Relaxed point defects in SiBeN2 (Pca21)

Each is one defect in a periodic cell, named by the atoms that it adds and removes. Nearby atoms may have rearranged, and its site needn't be the most stable one. Unless it was free, the lattice is the bulk crystal's, which may come from another functional.

One N vacancy (Be32N63Si32, net moment 1 μB), relaxed in r2SCAN:
127
Lattice="0 5.7347 -9.3522 0 0 18.7045 9.9362 -5.7347 0" pbc="T T T"
N 9.505 -0.731 -7.613
N 7 0.724 -7.609
N 4.559 2.158 -7.574
N 2.082 3.549 -7.587
Be 8.674 0.721 -7.021
Si 6.203 2.148 -7.015
Si 3.722 3.578 -7.017
Be 1.251 5.007 -7.021
N 6.191 2.14 -5.269
Si 7.887 -0.682 -4.683
Si 5.374 0.719 -4.675
Be 2.901 2.156 -4.672
Be 0.423 3.622 -4.678
N 7.891 -0.72 -2.94
N 5.403 0.737 -2.932
N 2.888 2.17 -2.905
N 0.407 3.576 -2.913
Si 8.699 -2.138 -2.352
Be 6.227 -0.707 -2.343
Be 3.738 0.722 -2.342
Si 1.242 2.161 -2.345
Si 3.722 3.584 -2.332
N 8.705 -2.129 -0.607
N 6.214 -0.698 -0.569
N 3.736 0.698 -0.583
N 8.698 0.703 -0.577
N 1.253 2.126 -0.601
N 6.225 2.134 -0.592
Be 9.506 -3.582 -0.018
Be 7.038 -2.151 0.001
Si 4.574 -0.714 0.007
Si 9.533 -0.717 -0.006
Si 2.091 0.707 -0.022
Si 7.058 0.72 -0.002
Be 4.552 2.146 0.003
Be 2.044 3.554 0.022
N 9.482 -3.571 1.724
N 9.499 -0.736 1.742
N 2.084 0.68 1.704
N 7.023 0.734 1.744
N 7.041 -2.167 1.778
N 4.543 -0.738 1.751
N 4.563 2.154 1.778
N 2.027 3.482 1.85
Si 8.69 -2.155 2.322
Be 6.208 -0.719 2.333
Be 3.726 0.707 2.324
Be 8.691 0.718 2.33
Be 1.222 4.979 2.345
Si 1.159 1.995 2.367
Si 3.691 3.544 2.35
N 8.702 -4.99 4.088
N 3.714 -2.127 4.083
N 8.698 -2.13 4.081
N 1.267 -0.668 4.09
N 6.215 -0.699 4.107
N 3.729 0.719 4.118
N 8.697 0.706 4.106
N 6.201 2.139 4.084
N 3.701 3.583 4.105
Si 0.486 0.883 4.528
Be 7.871 -3.581 4.678
Be 5.379 -2.152 4.682
Si 2.884 -0.711 4.683
Si 7.855 -0.711 4.679
Si 5.387 0.719 4.682
Be 3.087 2.156 4.797
Be 0.348 3.704 4.781
N 7.855 -3.558 6.447
N 2.923 -0.728 6.427
N 7.88 -0.73 6.421
N 0.438 0.743 6.369
N 5.406 0.737 6.424
N 5.368 -2.165 6.456
N 2.92 2.174 6.475
N 0.396 3.594 6.472
Be 8.721 -5.01 6.981
Si 6.212 -3.58 7.013
Si 8.683 -2.147 7.027
Be 1.238 -0.698 6.981
Be 6.208 -0.718 7.019
Be 3.742 0.708 7.035
Si 1.242 2.145 6.971
N 1.26 2.128 8.736
N 3.728 -2.145 8.772
N 8.702 -2.135 8.767
N 1.24 -0.711 8.786
N 6.197 -0.706 8.79
N 3.725 0.692 8.795
N 8.683 0.695 8.775
N 6.224 2.134 8.76
Be 9.526 -3.586 9.347
Be 2.065 3.573 9.349
Be 7.032 -2.153 9.361
Si 4.554 -0.731 9.37
Si 9.532 -0.717 9.351
Si 2.075 0.712 9.35
Si 7.042 0.713 9.355
Be 4.552 2.146 9.363
N 9.532 -3.568 11.122
N 7.047 -2.168 11.128
N 4.506 -0.763 11.114
N 2.042 0.711 11.1
Si 6.21 -3.584 11.686
Si 8.697 -2.147 11.684
Be 6.196 -0.725 11.695
Be 3.711 0.701 11.692
Si 1.24 2.14 11.684
N 8.691 -2.116 13.43
N 1.232 2.14 13.431
N 1.236 -0.709 13.479
N 6.225 -0.693 13.461
N 3.725 0.689 13.465
Be 7.875 -3.567 14.031
Be 5.413 -2.14 14.041
Si 2.884 -0.722 14.047
Si 0.401 0.735 14.033
N 7.859 -3.559 15.797
N 5.381 -2.159 15.806
N 2.917 -0.733 15.785
N 0.43 0.742 15.773
Be 8.695 -5.012 16.364
Si 6.219 -3.578 16.368
Si 3.743 -2.136 16.388
Be 1.243 -0.705 16.379
N 3.747 -2.131 18.125
N 1.237 -0.705 18.125
